Relaxed structures: P63/mmc Os(0001) on Fm-3m CdO(100)

5 cells of Os(0001) on 3 of CdO(100), with [1-100] along [001]; the film is strained by +3.5% and −0.4% in the plane and −0.5% along its normal. The learned potential PET-MAD placed the film on the substrate, for up to three pairs of terminations. DFT then relaxed up to 6 Å on each side of the interface, with the rest of the substrate held and the rest of the film rigid, and the same atoms of each slab alone.

The interface (Cd30O30Os30), relaxed in r2SCAN+rVV10:
90
Lattice="3.3274 3.3274 0 -6.6548 3.3274 0 0 0 48" pbc="T T F"
Cd -1.663 1.662 6.86
O -3.328 3.326 6.853
O 0 3.326 6.853
O 3.327 3.326 6.853
Cd -4.99 4.989 6.86
Cd -1.663 4.989 6.86
O -1.668 1.662 9.196
O 1.66 1.662 9.196
Cd -3.33 3.325 9.184
Cd -0.003 3.325 9.184
Cd 3.325 3.325 9.184
O -1.668 4.989 9.196
O 0 0 11.524
Cd -1.664 1.664 11.524
Cd 1.664 1.664 11.524
O -3.327 3.327 11.524
O 0 3.327 11.524
Cd -1.664 4.991 11.524
Cd 0 0 13.877
O -1.664 1.664 13.877
O 1.664 1.664 13.877
Cd -3.327 3.327 13.877
Cd 0 3.327 13.877
O -1.664 4.991 13.877
O 0 0 16.23
Cd -1.664 1.664 16.23
Cd 1.664 1.664 16.23
O -3.327 3.327 16.23
O 0 3.327 16.23
Cd -1.664 4.991 16.23
Cd 0 0 18.583
O -1.664 1.664 18.583
O 1.664 1.664 18.583
Cd -3.327 3.327 18.583
Cd 0 3.327 18.583
O -1.664 4.991 18.583
O 0 0 20.936
Cd -1.664 1.664 20.936
Cd 1.664 1.664 20.936
O -3.327 3.327 20.936
O 0 3.327 20.936
Cd -1.664 4.991 20.936
Cd 0 0 23.288
O -1.664 1.664 23.288
O 1.664 1.664 23.288
Cd -3.327 3.327 23.288
Cd 0 3.327 23.288
O -1.664 4.991 23.288
Cd -1.661 1.672 25.627
Cd 1.669 1.668 25.576
Cd -1.659 4.999 25.629
O 0.002 0.007 25.655
O -3.292 3.304 25.666
O -0.027 3.364 25.668
O -4.983 4.996 27.836
Cd 0.006 0.013 27.927
Cd 0.031 3.324 27.969
Cd -3.336 3.368 27.977
O -1.727 1.755 28.198
O -1.585 4.951 28.186
Os -1.418 4.747 30.441
Os -1.988 1.988 30.45
Os -0.039 0.057 30.636
Os 0.682 2.64 30.591
Os -4.112 4.103 30.573
Os -2.472 3.575 32.526
Os 0.158 4.273 32.532
Os -0.533 1.604 32.607
Os -5.138 2.883 32.599
Os 2.165 2.246 32.662
Os -0.038 0.048 34.736
Os -2.064 2.046 34.721
Os 0.596 2.72 34.727
Os -4.02 4.008 34.726
Os -1.374 4.679 34.719
Os -0.49 1.594 36.884
Os 2.172 2.26 36.884
Os -5.148 2.925 36.884
Os -2.486 3.591 36.884
Os 0.175 4.256 36.884
Os -0.041 0.045 39.05
Os -2.037 2.041 39.05
Os 0.625 2.707 39.05
Os -4.034 4.037 39.05
Os -1.372 4.703 39.05
Os -0.499 1.582 41.119
Os 2.163 2.248 41.119
Os -5.158 2.913 41.119
Os -2.496 3.579 41.119
Os 0.166 4.244 41.119

The strained slab of P63/mmc Os(0001) alone (Os30), relaxed in r2SCAN+rVV10:
30
Lattice="3.3274 3.3274 0 -6.6548 3.3274 0 0 0 24" pbc="T T F"
Os -0.054 0.051 6.728
Os -2.051 2.048 6.728
Os 0.611 2.713 6.728
Os -4.047 4.044 6.728
Os -1.385 4.71 6.728
Os -0.503 1.597 8.775
Os 2.159 2.262 8.775
Os -5.161 2.928 8.775
Os -2.499 3.593 8.775
Os 0.163 4.259 8.775
Os -0.054 0.053 10.914
Os -2.05 2.049 10.914
Os 0.612 2.715 10.914
Os -4.046 4.045 10.914
Os -1.385 4.711 10.914
Os -0.489 1.61 13.071
Os 2.173 2.276 13.071
Os -5.147 2.941 13.071
Os -2.486 3.607 13.071
Os 0.176 4.272 13.071
Os -0.04 0.061 15.237
Os -2.036 2.057 15.237
Os 0.626 2.723 15.237
Os -4.033 4.053 15.237
Os -1.371 4.719 15.237
Os -0.498 1.598 17.305
Os 2.163 2.264 17.305
Os -5.157 2.929 17.305
Os -2.495 3.595 17.305
Os 0.167 4.26 17.305
